Relaxed surfaces of InSn2Te2Br (P21/m)

Miller indices refer to the conventional cell with roughly a = 13.9 Å, b = 4.5 Å, c = 6.6 Å, beta = 109.5°. A slab's termination, or an adsorbate's site, needn't be the most stable one. Unless it was free, the lattice is the bulk crystal's, which may come from another functional.

A (001) slab (4 Br, 4 In, 8 Sn and 8 Te atoms), relaxed in r2SCAN+rVV10:
24
Lattice="4.383 0 0 0 14.2164 0 0 0 24.1481" pbc="T T F"
In 3.287 3.138 7.222
Sn 3.287 7.828 7.436
Sn 3.287 12.627 7.478
Te 1.096 5.761 7.624
Te 1.096 10.56 7.675
Br 1.096 1.006 7.936
Br 3.287 3.429 10.19
Te 3.287 8.144 10.339
Te 3.287 12.921 10.377
Sn 1.096 6.1 10.555
Sn 1.096 10.883 10.608
In 1.096 1.324 10.916
In 3.287 5.379 13.232
Sn 3.287 10.035 13.54
Sn 3.287 0.602 13.593
Te 1.096 7.998 13.771
Te 1.096 12.774 13.809
Br 1.096 3.273 13.958
Br 3.287 5.696 16.212
Te 3.287 0.941 16.524
Te 3.287 10.358 16.473
Sn 1.096 8.292 16.67
Sn 1.096 13.09 16.712
In 1.096 3.564 16.926

A (101) slab (6 Br, 6 In, 12 Sn and 12 Te atoms), relaxed in r2SCAN+rVV10 with the first 21 atoms held:
36
Lattice="4.383 0 0 0 17.5324 0 0 0 31.3437" pbc="T T F"
Te 3.287 5.573 11.594
Te 1.096 15.394 11.752
In 3.287 12.713 12.087
Sn 1.096 3.883 12.692
Te 3.287 1.074 13.251
Br 1.096 11.081 13.431
Sn 3.287 8.25 13.922
Sn 1.096 16.91 14.34
Br 3.287 14.079 14.831
Te 1.096 6.555 15.011
Sn 3.287 3.745 15.57
In 1.096 12.448 16.175
Te 3.287 9.767 16.511
Te 1.096 2.055 16.668
In 3.287 16.906 17.004
Sn 1.096 8.077 17.609
Te 3.287 5.267 18.168
Br 1.096 15.275 18.348
Sn 3.287 12.444 18.839
Sn 1.096 3.572 19.257
Br 3.287 0.74 19.748
In 3.287 8.569 7.334
Br 1.096 6.889 8.487
Sn 3.287 4.092 9.066
Br 3.287 9.906 9.902
Te 1.096 2.364 10.098
Sn 3.287 17.13 10.71
In 1.096 8.332 11.308
Te 1.096 10.711 19.896
Sn 3.287 7.86 20.524
In 1.096 16.623 21.084
Te 3.287 13.954 21.427
Te 1.096 6.169 21.615
Sn 1.096 12.203 22.428
Te 3.287 9.478 23.12
Sn 1.096 7.751 24.076

A (10-1) slab (4 Br, 4 In, 8 Sn and 8 Te atoms), relaxed in r2SCAN+rVV10 with the first 11 atoms held:
24
Lattice="4.383 0 0 0 13.4293 0 0 0 28.3132" pbc="T T F"
Sn 3.287 9.144 11.851
Sn 1.096 2.051 12.057
Te 3.287 4.003 12.558
Br 1.096 11.432 13.589
In 3.287 0.097 13.869
Sn 1.096 6.326 14.235
Te 3.287 8.281 14.724
Te 1.096 2.169 15.604
Sn 3.287 4.124 16.093
In 1.096 10.353 16.459
Br 3.287 12.448 16.738
Br 1.096 11.941 7.379
In 3.287 0.642 7.477
Te 1.096 2.853 9.185
Sn 3.287 4.814 9.733
In 1.096 11.088 10.088
Br 3.287 13.138 10.413
Te 1.096 7.198 11.326
Te 1.096 6.43 17.72
Sn 3.287 8.354 18.264
Sn 1.096 1.346 18.423
Te 3.287 3.294 18.965
Sn 1.096 5.76 20.62
Te 3.287 7.703 21.128
